Relaxed point defects in Ca11Si9As16 (P1)

Each is one defect in a periodic cell, named by the atoms that it adds and removes. Nearby atoms may have rearranged, and its site needn't be the most stable one. Unless it was free, the lattice is the bulk crystal's, which may come from another functional.

One interstitial Ca atom (As48Ca34Si27, charge +2), loosely relaxed in r2SCAN:
109
Lattice="9.7833 -6.7796 0.0372 -11.5728 -6.787 -0.0237 -0.038 0.0327 -17.5772" pbc="T T T"
Ca 0.37 -10.298 -17.521
As -2.077 -8.576 -17.491
As 5.048 -8.591 -17.478
Ca -11.562 -6.785 -17.529
Ca -4.468 -6.805 -17.528
Ca 2.674 -6.79 -17.503
Ca -2.281 -3.518 -17.541
Ca 4.833 -3.506 -17.523
As 2.399 -1.787 -17.497
As -6.927 -5.128 -17.383
As 0.224 -5.103 -17.354
As 7.316 -5.107 -17.354
Si -3.515 -9.955 -16.3
Si 3.601 -9.964 -16.282
Si 0.957 -3.153 -16.294
As -5.342 -8.771 -15.25
As 1.757 -8.783 -15.273
Ca -7.907 -7.042 -15.349
Ca -0.798 -7.022 -15.345
Ca 6.307 -7.041 -15.334
As -0.891 -1.974 -15.293
As -0.58 -11.941 -15.089
As -3.249 -5.128 -15.107
As 3.874 -5.126 -15.063
Si -2.456 -10.664 -14.358
Si -5.132 -3.863 -14.356
Si 2.001 -3.847 -14.326
Si 1.1 -10.656 -13.989
Si 5.571 -3.864 -13.961
Si -1.564 -3.838 -14.016
As -6.815 -5.153 -13.243
As 7.414 -5.189 -13.247
As 0.295 -5.12 -13.233
As -1.798 -8.771 -13.076
As 5.291 -8.743 -13.038
Ca -4.324 -6.974 -13.028
Ca 2.715 -7.029 -13.027
As 2.688 -1.979 -13.003
Ca 0.087 -0.236 -13.025
Si -2.628 -3.1 -12.082
Si 0.033 -9.947 -12.045
Si 4.472 -3.241 -11.986
Ca -3.15 -10.389 -10.996
As -3.348 -5.026 -10.978
As -0.708 -11.887 -10.947
Ca -0.917 -6.72 -10.858
As 3.689 -5.152 -10.937
Ca -5.917 -3.464 -10.871
As -1.224 -1.72 -10.85
As -5.641 -8.484 -10.814
As 1.412 -8.534 -10.815
Ca 6.156 -6.792 -10.784
Ca -8.085 -6.744 -10.843
Ca 1.213 -3.465 -10.842
Ca 0.216 -10.211 -8.671
Si -4.538 -9.094 -8.7
As -2.214 -8.401 -8.687
Ca 2.532 -6.794 -8.693
Ca 9.625 -6.707 -8.674
Ca -4.557 -6.153 -8.661
Ca -2.274 -3.405 -8.678
As -7.149 -5.029 -8.59
As 0.184 -5.005 -8.555
Ca 4.464 -3.639 -8.583
As 2.251 -1.677 -8.564
As 7.125 -5.112 -8.533
As 4.934 -8.619 -8.45
Si 6.528 -7.181 -7.505
Si -7.775 -7.005 -7.546
Si -0.62 -6.899 -7.514
As -5.836 -8.188 -6.655
Si 0.985 -2.883 -6.655
Si 3.566 -9.545 -6.532
As 1.232 -8.302 -6.47
Ca -3.234 -10.178 -6.383
As -1.35 -1.575 -6.431
As -0.856 -11.93 -6.302
As 3.567 -5.154 -6.29
As -3.485 -4.984 -6.238
Si 5.447 -6.447 -5.575
Si -8.751 -6.395 -5.533
Si -1.66 -6.35 -5.51
Si 1.859 -6.367 -5.189
Si 9.028 -6.422 -5.162
Si -5.186 -6.268 -5.228
As 0.033 -5.063 -4.47
As 4.691 -8.372 -4.43
As 7.123 -5.214 -4.391
As -7.094 -5.108 -4.444
As 2.057 -1.573 -4.439
As -2.313 -8.277 -4.288
Ca 4.69 -3.278 -4.265
Ca 0.27 -10.042 -4.202
Ca -2.405 -3.248 -4.17
Si -4.177 -7.123 -3.299
Si 2.92 -7.138 -3.276
Si 0.298 -0.356 -3.266
As -0.742 -11.976 -2.194
As -3.435 -5.198 -2.188
As 3.717 -5.201 -2.212
Ca -3.215 -10.29 -2.06
As -5.619 -8.523 -2.13
Ca -8.042 -6.796 -2.067
Ca -5.9 -3.527 -2.074
Ca 1.241 -3.515 -2.063
As -1.144 -1.708 -2.053
As 1.507 -8.503 -2.045
Ca -0.922 -6.765 -2.043
Ca 6.182 -6.797 -1.983

One interstitial Ca atom (As48Ca34Si27, charge +1, atomic moments summing to 0.4 μB), loosely relaxed in r2SCAN:
109
Lattice="9.7833 -6.7796 0.0372 -11.5728 -6.787 -0.0237 -0.038 0.0327 -17.5772" pbc="T T T"
Ca 0.372 -10.296 -17.525
As -2.078 -8.578 -17.49
As 5.049 -8.588 -17.475
Ca -11.556 -6.784 -17.528
Ca -4.467 -6.808 -17.532
Ca 2.675 -6.786 -17.501
Ca -2.283 -3.519 -17.548
Ca 4.839 -3.502 -17.527
As 2.398 -1.791 -17.501
As -6.926 -5.129 -17.389
As 0.213 -5.109 -17.371
As 7.322 -5.106 -17.357
Si -3.516 -9.956 -16.295
Si 3.599 -9.965 -16.284
Si 0.947 -3.159 -16.31
As -5.348 -8.769 -15.251
As 1.75 -8.785 -15.278
Ca -7.916 -7.041 -15.35
Ca -0.808 -7.023 -15.343
Ca 6.307 -7.026 -15.327
As -0.898 -1.976 -15.301
As -0.594 -11.933 -15.086
As -3.259 -5.131 -15.11
As 3.861 -5.124 -15.08
Si -5.14 -3.863 -14.355
Si -2.47 -10.657 -14.34
Si 1.978 -3.853 -14.341
Si 1.088 -10.651 -13.982
Si 5.548 -3.861 -13.961
Si -1.571 -3.841 -14.02
As 7.399 -5.165 -13.218
As -6.826 -5.15 -13.242
As 0.282 -5.127 -13.235
As -1.812 -8.765 -13.06
As 5.288 -8.744 -13.043
Ca -4.334 -6.977 -13.011
Ca 2.709 -7.034 -13.034
As 2.647 -1.983 -13.029
Ca 0.068 -0.227 -13.019
Si -2.628 -3.1 -12.085
Si 0.021 -9.942 -12.036
Si 4.426 -3.237 -12.002
As 3.671 -5.171 -10.959
As -3.335 -5.026 -10.985
As -0.741 -11.868 -10.936
Ca -3.185 -10.343 -10.917
Ca -5.909 -3.474 -10.858
As -1.225 -1.723 -10.851
As -5.718 -8.477 -10.835
As 1.429 -8.537 -10.832
Ca 6.15 -6.799 -10.775
Ca -8.12 -6.734 -10.839
Ca -0.911 -6.726 -10.804
Ca 1.207 -3.474 -10.836
Ca 0.208 -10.16 -8.656
Si -4.676 -8.978 -8.731
As -2.226 -8.336 -8.659
Ca 2.552 -6.81 -8.685
Ca 9.626 -6.704 -8.667
Ca -2.258 -3.413 -8.673
Ca -4.507 -6.14 -8.635
As -7.151 -5.033 -8.603
Ca 4.462 -3.683 -8.606
As 2.251 -1.685 -8.574
As 4.949 -8.622 -8.462
As 7.112 -5.152 -8.533
As 0.217 -4.994 -8.52
Si 6.544 -7.193 -7.503
Si -7.799 -6.994 -7.546
Si -0.554 -6.969 -7.537
Si 0.964 -2.919 -6.683
As -5.882 -8.185 -6.645
Ca -3.281 -10.149 -6.462
Si 3.625 -9.593 -6.508
As 1.326 -8.333 -6.431
As -1.321 -1.592 -6.425
As -0.866 -11.91 -6.299
As 3.595 -5.171 -6.28
As -3.445 -4.981 -6.223
Si 5.469 -6.464 -5.569
Si -8.76 -6.381 -5.533
Si -1.616 -6.38 -5.543
Si 1.898 -6.385 -5.176
Si 9.04 -6.419 -5.163
Si -5.176 -6.267 -5.248
As -7.083 -5.103 -4.453
As 0.058 -5.092 -4.467
As 4.725 -8.375 -4.394
As 7.137 -5.2 -4.409
As 2.073 -1.557 -4.418
As -2.313 -8.293 -4.308
Ca 4.692 -3.276 -4.265
Ca 0.27 -10.04 -4.202
Ca -2.375 -3.259 -4.162
Si -4.168 -7.125 -3.317
Si 2.948 -7.136 -3.257
Si 0.313 -0.349 -3.265
As -0.737 -11.969 -2.186
As -3.429 -5.204 -2.19
As 3.73 -5.192 -2.195
Ca -3.211 -10.288 -2.073
As -5.611 -8.52 -2.137
Ca -8.04 -6.798 -2.08
Ca -0.923 -6.776 -2.057
Ca -5.891 -3.526 -2.081
Ca 1.246 -3.516 -2.078
As -1.134 -1.7 -2.051
As 1.516 -8.501 -2.043
Ca 6.191 -6.795 -1.997

One interstitial Si atom (As48Ca33Si28, charge +2), relaxed in r2SCAN:
109
Lattice="9.7833 -6.7796 0.0372 -11.5728 -6.787 -0.0237 -0.038 0.0327 -17.5772" pbc="T T T"
Ca -4.501 -6.774 -17.557
Ca -2.333 -3.514 -17.568
As -2.113 -8.553 -17.546
As 5.007 -8.579 -17.529
Ca 2.616 -6.799 -17.547
As -6.974 -5.107 -17.451
Ca 4.792 -3.497 -17.527
As 2.336 -1.793 -17.512
Ca -0.045 0.005 -17.546
As 0.155 -5.119 -17.401
As 7.296 -5.08 -17.36
Si 3.558 -9.951 -16.32
Si -3.543 -9.92 -16.322
Si 0.89 -3.177 -16.323
Ca -7.969 -7.019 -15.388
Ca -0.848 -7.032 -15.367
As -5.398 -8.756 -15.318
As 1.719 -8.77 -15.306
Ca 6.271 -7.027 -15.346
As -0.947 -1.991 -15.313
As -0.63 -11.914 -15.117
As 3.827 -5.15 -15.116
As -3.302 -5.147 -15.136
Si -2.492 -10.627 -14.367
Si -5.175 -3.87 -14.391
Si 1.951 -3.877 -14.373
Si 1.055 -10.638 -14.012
Si -1.613 -3.868 -14.036
Si 5.511 -3.854 -14.027
As 0.253 -5.15 -13.271
As -6.868 -5.148 -13.28
As 7.383 -5.122 -13.256
As -1.827 -8.759 -13.056
As 2.606 -1.988 -13.091
As 5.273 -8.773 -13.048
Ca -4.414 -7.018 -13.047
Ca 2.694 -7.036 -13.024
Ca 0.024 -0.235 -13.048
Si -2.668 -3.176 -12.079
Si 4.458 -3.156 -12.074
Si 0.018 -9.944 -12.044
As -0.735 -11.893 -10.979
As -3.429 -5.099 -10.976
As 3.701 -5.093 -10.998
Ca -3.225 -10.278 -10.858
As -5.709 -8.544 -10.873
Ca -8.122 -6.836 -10.931
Ca -0.946 -6.761 -10.88
Ca 6.177 -6.71 -10.903
Ca -5.922 -3.512 -10.893
Ca 1.188 -3.495 -10.899
As 1.426 -8.565 -10.791
As -1.293 -1.766 -10.848
Ca -4.451 -6.806 -8.762
Ca 2.509 -6.59 -8.768
Ca 0.251 -10.319 -8.675
Ca 9.66 -6.73 -8.732
Ca -2.427 -3.474 -8.693
Ca 4.765 -3.492 -8.731
As -6.941 -5.326 -8.644
As 7.239 -5.084 -8.619
As 0.068 -5.015 -8.631
As 2.256 -1.803 -8.601
As -2.075 -8.51 -8.52
As 4.911 -8.44 -8.508
Si -7.757 -7.252 -7.532
Si 6.527 -6.962 -7.509
Si -0.619 -6.926 -7.541
Si 2.331 -10.829 -6.664
Si 0.906 -2.858 -6.689
Si -3.376 -9.6 -6.624
Si 3.578 -8.88 -6.602
As -5.795 -8.375 -6.52
As -1.446 -1.509 -6.523
As -0.927 -11.907 -6.359
As 1.249 -8.025 -6.352
As -3.541 -5.087 -6.374
As 3.573 -4.932 -6.376
Si -8.902 -6.506 -5.636
Si -1.665 -6.315 -5.56
Si 5.437 -6.217 -5.597
Si -5.139 -6.442 -5.32
Si 8.96 -6.364 -5.222
Si 1.851 -6.058 -5.209
As -7.071 -5.216 -4.645
As -2.382 -8.316 -4.49
As 4.639 -8.217 -4.535
Ca 0.196 -10.069 -4.354
As 7.123 -5.102 -4.42
As -0.065 -4.972 -4.428
As 1.97 -1.617 -4.443
Ca -2.489 -3.23 -4.292
Ca 4.669 -3.238 -4.237
Si -4.194 -7.132 -3.328
Si 2.825 -7.007 -3.33
Si 0.2 -0.344 -3.322
As -3.461 -5.182 -2.264
As -0.788 -11.968 -2.248
As 1.467 -8.495 -2.178
As 3.691 -5.173 -2.186
Ca -3.258 -10.274 -2.106
As -5.664 -8.469 -2.13
Ca -8.152 -6.817 -2.063
Ca -0.962 -6.763 -2.086
Ca -5.932 -3.505 -2.118
Ca 1.172 -3.501 -2.069
As -1.234 -1.705 -2.101
Ca 6.189 -6.708 -1.976
Ca 0.357 -10.312 0.008

One interstitial Si atom (As48Ca33Si28, charge +4), relaxed in r2SCAN:
109
Lattice="9.7833 -6.7796 0.0372 -11.5728 -6.787 -0.0237 -0.038 0.0327 -17.5772" pbc="T T T"
Ca 0.312 -10.278 -17.535
As -2.126 -8.551 -17.54
As 5.002 -8.557 -17.538
Ca -4.509 -6.763 -17.513
Ca 2.607 -6.787 -17.528
Ca -2.342 -3.489 -17.546
Ca 4.767 -3.497 -17.509
As 2.317 -1.792 -17.513
Ca -0.067 -0.002 -17.528
As -6.971 -5.094 -17.431
As 0.141 -5.104 -17.403
As 7.272 -5.08 -17.36
Si -3.558 -9.919 -16.322
Si 3.56 -9.929 -16.316
Si 0.875 -3.171 -16.315
Ca -7.978 -7.018 -15.382
Ca -0.853 -7.021 -15.368
As -5.406 -8.752 -15.315
As 1.714 -8.761 -15.307
Ca 6.259 -7.026 -15.346
As -0.949 -1.976 -15.299
As -0.633 -11.919 -15.111
As -3.3 -5.132 -15.126
As 3.82 -5.144 -15.114
Si -2.492 -10.626 -14.377
Si -5.171 -3.854 -14.393
Si 1.942 -3.878 -14.374
Si 1.057 -10.635 -14.023
Si -1.616 -3.854 -14.026
Si 5.507 -3.85 -14.03
As -6.865 -5.136 -13.283
As 0.245 -5.144 -13.267
As 7.38 -5.121 -13.265
As -1.824 -8.756 -13.078
As 5.272 -8.752 -13.051
Ca -4.414 -7.008 -13.054
As 2.589 -1.988 -13.09
Ca 2.688 -7.026 -13.04
Ca 0.023 -0.221 -13.037
Si 0.02 -9.934 -12.064
Si -2.679 -3.151 -12.075
Si 4.438 -3.155 -12.087
As -0.692 -11.875 -10.954
Ca -8.103 -6.848 -11
As -3.439 -5.077 -10.967
As 3.685 -5.087 -11
Ca -3.212 -10.257 -10.914
As -5.721 -8.554 -10.881
Ca -0.974 -6.767 -10.912
Ca 6.172 -6.672 -10.926
Ca -5.915 -3.471 -10.931
Ca 1.163 -3.494 -10.902
As 1.421 -8.551 -10.814
As -1.305 -1.742 -10.824
Ca -1.895 -13.482 -8.771
Ca -4.545 -6.797 -8.846
Ca 2.481 -6.619 -8.823
Ca 4.709 -3.497 -8.757
Ca 0.242 -10.227 -8.693
Ca -2.413 -3.466 -8.703
As -4.31 -11.774 -8.607
As -2.165 -8.524 -8.59
As -7.08 -5.192 -8.557
As 0.043 -5.065 -8.585
As 2.247 -1.766 -8.588
As 4.959 -8.368 -8.528
Si -0.706 -6.984 -7.581
Si -7.774 -7.232 -7.512
Si 6.556 -6.911 -7.483
Si -3.499 -9.844 -6.797
Si 0.959 -2.8 -6.652
Si 3.652 -8.817 -6.604
As -5.847 -8.436 -6.579
Si -6.1 -4.359 -6.611
As -1.437 -1.464 -6.515
As -0.927 -11.839 -6.374
As 1.258 -8.225 -6.425
As -3.704 -5.147 -6.427
As 3.506 -4.984 -6.395
Si -8.902 -6.425 -5.66
Si 5.427 -6.19 -5.587
Si -1.61 -6.456 -5.483
Si -5.186 -6.627 -5.253
Si 1.842 -6.21 -5.252
Si 8.967 -6.311 -5.221
As -7.076 -5.206 -4.62
As -2.487 -8.355 -4.462
As 4.663 -8.2 -4.516
As -0.046 -5.057 -4.457
As 7.124 -5.015 -4.476
As 1.98 -1.535 -4.462
Ca -2.487 -3.257 -4.317
Ca 0.124 -10.03 -4.248
Ca 4.618 -3.235 -4.242
Si 2.811 -7.035 -3.315
Si 0.186 -0.316 -3.321
Si -4.177 -7.137 -3.225
As -3.463 -5.159 -2.259
As -0.786 -11.97 -2.231
As 3.656 -5.172 -2.218
Ca -3.281 -10.283 -2.063
As -5.688 -8.472 -2.115
As 1.46 -8.502 -2.148
Ca -5.938 -3.5 -2.089
Ca 1.157 -3.495 -2.061
As -1.253 -1.702 -2.146
Ca -8.148 -6.811 -1.977
Ca -0.975 -6.769 -2.043
Ca 6.179 -6.683 -1.988

One interstitial Si atom (As48Ca33Si28, charge -2), loosely relaxed in r2SCAN:
109
Lattice="9.7833 -6.7796 0.0372 -11.5728 -6.787 -0.0237 -0.038 0.0327 -17.5772" pbc="T T T"
Ca -4.506 -6.765 -17.563
As -2.127 -8.559 -17.521
As 4.996 -8.57 -17.518
As -6.982 -5.104 -17.462
As 2.324 -1.771 -17.512
As 0.15 -5.101 -17.41
As 7.274 -5.091 -17.375
Si -3.572 -9.931 -16.323
Si 3.538 -9.948 -16.334
Si 0.878 -3.157 -16.334
Ca -7.989 -7.004 -15.39
Ca -0.866 -7.016 -15.369
As -5.425 -8.755 -15.315
As 1.701 -8.755 -15.309
Ca 6.254 -7.01 -15.343
As -0.965 -1.971 -15.313
As -3.329 -5.122 -15.158
As -0.66 -11.896 -15.122
As 3.794 -5.132 -15.129
Si -2.534 -10.623 -14.353
Si -5.213 -3.854 -14.397
Si 1.917 -3.856 -14.371
Si 1.023 -10.616 -14.008
Si -1.65 -3.847 -14.036
Si 5.476 -3.845 -14.011
As -6.9 -5.126 -13.268
As 0.213 -5.142 -13.28
As 7.349 -5.111 -13.226
As 5.227 -8.759 -13.069
As -1.864 -8.744 -13.061
As 2.578 -1.968 -13.104
Ca -4.431 -6.987 -13.045
Ca 2.685 -6.999 -13.005
Ca 0.019 -0.21 -13.014
Si -2.714 -3.152 -12.079
Si 4.412 -3.152 -12.061
Si -0.006 -9.907 -12.037
As -0.723 -11.851 -10.962
As -3.469 -5.079 -10.969
As 3.678 -5.077 -10.97
As -5.714 -8.539 -10.93
Ca 1.139 -3.491 -10.903
As -1.311 -1.758 -10.884
Ca -3.232 -10.246 -10.78
As 1.391 -8.5 -10.823
Ca -8.116 -6.814 -10.842
Ca -1.016 -6.757 -10.807
Ca 6.135 -6.724 -10.817
Ca -5.953 -3.462 -10.832
As 2.027 -1.773 -8.778
Ca -1.97 -13.434 -8.732
Ca -4.606 -6.864 -8.691
Ca 2.486 -6.582 -8.67
Ca -2.504 -3.402 -8.672
Ca 0.311 -10.221 -8.583
As 4.862 -8.351 -8.565
As -7.019 -5.163 -8.6
As -0.012 -4.967 -8.645
As 7.161 -5.029 -8.618
Ca 4.675 -3.319 -8.644
As -2.109 -8.469 -8.487
Si -7.744 -7.325 -7.731
Si -0.65 -6.928 -7.463
Si 6.503 -6.945 -7.533
Si 0.792 -2.996 -7.094
Si 2.6 -10.611 -6.57
As -1.465 -1.479 -6.563
Si 4.691 -9.577 -6.472
As -5.476 -8.606 -6.46
As 1.189 -8.068 -6.526
As -0.852 -11.926 -6.351
Si -3.231 -9.63 -6.38
As -3.531 -5.191 -6.346
As 3.532 -4.946 -6.311
Si -8.838 -6.618 -5.763
Si 5.414 -6.257 -5.593
Si -1.673 -6.368 -5.498
Si -5.101 -6.597 -5.322
Si 1.789 -6.173 -5.25
Si 9.009 -6.363 -5.231
As -7.026 -5.34 -4.694
As 7.157 -5.099 -4.458
Ca 0.317 -10.065 -4.399
As 4.668 -8.223 -4.405
As -0.093 -4.996 -4.419
Ca -2.553 -3.215 -4.384
As 2.041 -1.613 -4.376
Ca -6.891 -10.012 -4.269
As -2.269 -8.367 -4.34
Si -4.147 -7.151 -3.293
Si 2.817 -7.01 -3.328
Si 0.276 -0.345 -3.338
As -0.771 -11.941 -2.246
Ca -8.135 -6.805 -2.154
As -3.462 -5.169 -2.238
As 3.656 -5.14 -2.178
Ca -5.931 -3.487 -2.174
Ca -3.245 -10.286 -2.123
As -5.643 -8.479 -2.095
As 1.455 -8.495 -2.147
Ca -0.954 -6.759 -2.095
Ca 6.133 -6.754 -2.095
Ca 1.17 -3.472 -2.135
As -1.224 -1.689 -2.139
Ca 0.357 -10.302 -0.021
Ca 2.651 -6.82 0.014
Ca -2.29 -3.517 -0.03
Ca 4.817 -3.52 0.016
Ca -0.017 -0.018 -0.012

One interstitial Si atom (As48Ca33Si28, charge -4), loosely relaxed in r2SCAN:
109
Lattice="9.7833 -6.7796 0.0372 -11.5728 -6.787 -0.0237 -0.038 0.0327 -17.5772" pbc="T T T"
Ca -4.487 -6.77 -17.563
Ca -0.041 0.019 -17.553
As -2.099 -8.547 -17.489
As 5.014 -8.545 -17.5
Ca 2.631 -6.757 -17.523
As 2.334 -1.767 -17.478
As -6.946 -5.1 -17.426
As 0.156 -5.086 -17.395
As 7.285 -5.086 -17.367
Si -3.565 -9.925 -16.32
Si 3.569 -9.932 -16.316
Si 0.879 -3.149 -16.318
Ca -7.97 -6.983 -15.369
Ca -0.847 -7 -15.355
As -5.413 -8.741 -15.295
As 1.716 -8.748 -15.292
Ca 6.261 -7.004 -15.323
As -0.963 -1.957 -15.286
As -0.647 -11.888 -15.127
As -3.321 -5.108 -15.141
As 3.808 -5.106 -15.129
Si -2.532 -10.625 -14.352
Si -5.202 -3.834 -14.362
Si 1.927 -3.84 -14.359
Si 1.036 -10.612 -14.001
Si -1.65 -3.831 -14.008
Si 5.487 -3.833 -13.993
As 0.221 -5.13 -13.271
As -6.888 -5.103 -13.232
As 7.355 -5.11 -13.21
As -1.879 -8.744 -13.072
As 2.594 -1.953 -13.097
As 5.227 -8.741 -13.029
Ca -4.423 -6.968 -13.018
Ca 2.713 -6.987 -13.018
Ca 0.036 -0.196 -13.002
Si -0.02 -9.902 -12.051
Si -2.708 -3.131 -12.044
Si 4.425 -3.14 -12.041
As -0.712 -11.853 -10.96
As 3.706 -5.091 -10.979
As -5.686 -8.545 -10.917
As 1.385 -8.484 -10.885
As -3.451 -5.057 -10.938
Ca 1.185 -3.491 -10.913
As -1.27 -1.749 -10.864
Ca -3.225 -10.252 -10.754
Ca -8.08 -6.81 -10.798
Ca -1.012 -6.766 -10.838
Ca 6.164 -6.726 -10.754
Ca 3.818 -10.223 -10.668
As 2.127 -1.826 -8.79
Ca -4.622 -6.793 -8.674
Ca 2.483 -6.652 -8.679
As 0.011 -4.991 -8.7
Ca 4.722 -3.398 -8.654
Ca 0.332 -10.186 -8.644
As -2.135 -8.456 -8.555
Ca 9.648 -6.685 -8.634
As 7.217 -5.026 -8.566
Ca -2.441 -3.369 -8.61
As 4.969 -8.33 -8.542
As -7.108 -5.213 -8.502
Si -7.713 -7.394 -7.671
Si -0.594 -6.986 -7.566
Si 3.183 -9.608 -7.507
Si 6.49 -6.877 -7.356
Si 1.113 -3.362 -7.173
As -5.492 -8.616 -6.491
As -1.493 -1.392 -6.497
Si -3.208 -9.688 -6.355
As 1.23 -8.19 -6.426
As 3.34 -4.827 -6.377
As -0.773 -11.905 -6.328
As -3.557 -5.124 -6.332
Si -8.808 -6.655 -5.742
Si -1.665 -6.351 -5.601
Si 5.413 -6.067 -5.443
Si -5.144 -6.584 -5.337
Si 3.223 -9.863 -5.168
Si 9.056 -6.305 -5.208
Si 1.847 -6.221 -5.175
As -7.066 -5.442 -4.579
As -4.26 -11.675 -4.507
As -2.257 -8.337 -4.387
As 4.795 -8.181 -4.374
As -0.066 -5.06 -4.426
Ca 0.331 -10.068 -4.255
Ca -2.501 -3.216 -4.307
Ca 4.656 -3.23 -4.254
As 2.017 -1.624 -4.334
Si -4.139 -7.128 -3.315
Si 2.946 -7.032 -3.277
Si 0.295 -0.315 -3.309
As -0.741 -11.943 -2.17
As -3.455 -5.157 -2.207
Ca 3.838 -10.253 -2.143
Ca -3.202 -10.245 -2.101
As -5.615 -8.487 -2.107
As 1.475 -8.418 -2.065
Ca -8.106 -6.824 -2.117
Ca -0.965 -6.758 -2.096
Ca 6.157 -6.675 -2.14
As 3.657 -5.11 -2.126
Ca 1.177 -3.448 -2.13
As -1.216 -1.654 -2.106
Ca 0.398 -10.286 -0.003
Ca -2.288 -3.501 -0.018
Ca 4.839 -3.491 0.017

One interstitial Si atom (As48Ca33Si28, charge +1, atomic moments summing to 0.4 μB), loosely relaxed in r2SCAN:
109
Lattice="9.7833 -6.7796 0.0372 -11.5728 -6.787 -0.0237 -0.038 0.0327 -17.5772" pbc="T T T"
Ca -4.496 -6.774 -17.561
Ca 2.619 -6.799 -17.556
Ca -2.329 -3.511 -17.574
Ca -0.037 0.008 -17.551
As -2.109 -8.552 -17.538
As 5.01 -8.575 -17.521
Ca 4.796 -3.497 -17.542
As 2.339 -1.793 -17.513
As -6.968 -5.104 -17.447
As 0.155 -5.119 -17.408
As 7.297 -5.083 -17.367
Si -3.546 -9.923 -16.327
Si 3.561 -9.948 -16.317
Si 0.888 -3.176 -16.33
Ca -7.971 -7.015 -15.388
Ca -0.85 -7.024 -15.367
As -5.401 -8.754 -15.319
As 1.717 -8.766 -15.306
Ca 6.269 -7.023 -15.345
As -0.946 -1.983 -15.311
As -0.636 -11.909 -15.116
As -3.307 -5.135 -15.129
As 3.819 -5.143 -15.122
Si -2.503 -10.625 -14.366
Si -5.184 -3.861 -14.38
Si 1.941 -3.871 -14.375
Si 1.048 -10.631 -14.01
Si -1.619 -3.854 -14.029
Si 5.502 -3.85 -14.026
As -6.877 -5.139 -13.267
As 0.244 -5.143 -13.264
As 7.372 -5.121 -13.248
As -1.839 -8.752 -13.067
As 2.593 -1.983 -13.095
As 5.262 -8.762 -13.04
Ca -4.42 -7.009 -13.04
Ca 2.693 -7.025 -13.026
Ca 0.023 -0.22 -13.035
Si -2.679 -3.159 -12.071
Si 4.444 -3.152 -12.074
Si 0.005 -9.93 -12.047
As -0.729 -11.876 -10.967
As -3.438 -5.085 -10.97
As 3.691 -5.09 -10.99
Ca -3.226 -10.261 -10.859
As -5.717 -8.547 -10.879
Ca -8.126 -6.835 -10.914
Ca -0.962 -6.751 -10.865
Ca 6.163 -6.698 -10.864
Ca -5.939 -3.494 -10.86
Ca 1.178 -3.478 -10.89
As 1.413 -8.541 -10.812
As -1.305 -1.742 -10.843
Ca -4.473 -6.8 -8.749
Ca 9.671 -6.714 -8.723
Ca 2.472 -6.604 -8.745
Ca 4.748 -3.484 -8.723
Ca -2.454 -3.45 -8.681
Ca 0.261 -10.25 -8.648
As -2.134 -8.517 -8.583
As -6.968 -5.332 -8.631
As 0.04 -4.958 -8.611
As 7.25 -5.038 -8.58
As 2.245 -1.804 -8.617
As 4.899 -8.426 -8.488
Si -0.65 -6.94 -7.589
Si -7.765 -7.268 -7.526
Si 6.545 -6.965 -7.496
Si -3.454 -9.69 -6.765
Si 0.86 -2.939 -6.764
Si 2.337 -10.801 -6.661
Si 3.583 -8.872 -6.558
As -5.809 -8.383 -6.513
As -1.421 -1.51 -6.521
As -0.9 -11.915 -6.353
As 1.276 -8.072 -6.405
As -3.538 -5.102 -6.366
As 3.595 -4.957 -6.363
Si -8.891 -6.526 -5.618
Si -1.665 -6.358 -5.581
Si 5.463 -6.237 -5.572
Si -5.135 -6.452 -5.306
Si 8.989 -6.365 -5.209
Si 1.864 -6.107 -5.237
As -7.059 -5.227 -4.633
As -2.375 -8.337 -4.473
As 4.723 -8.23 -4.461
As -0.049 -5.001 -4.463
Ca 0.213 -10.065 -4.365
As 7.152 -5.079 -4.44
As 1.988 -1.632 -4.416
Ca -2.465 -3.247 -4.29
Ca 4.677 -3.246 -4.233
Si -4.165 -7.147 -3.327
Si 2.858 -7.031 -3.341
Si 0.232 -0.35 -3.312
As -3.456 -5.183 -2.258
As -0.774 -11.962 -2.241
As 1.48 -8.499 -2.177
As 3.69 -5.178 -2.192
Ca -3.241 -10.269 -2.116
As -5.65 -8.475 -2.126
Ca -8.14 -6.82 -2.084
Ca -0.962 -6.775 -2.12
Ca -5.918 -3.504 -2.129
Ca 1.178 -3.505 -2.089
As -1.218 -1.706 -2.098
Ca 6.195 -6.716 -2.012
Ca 0.365 -10.31 0.003
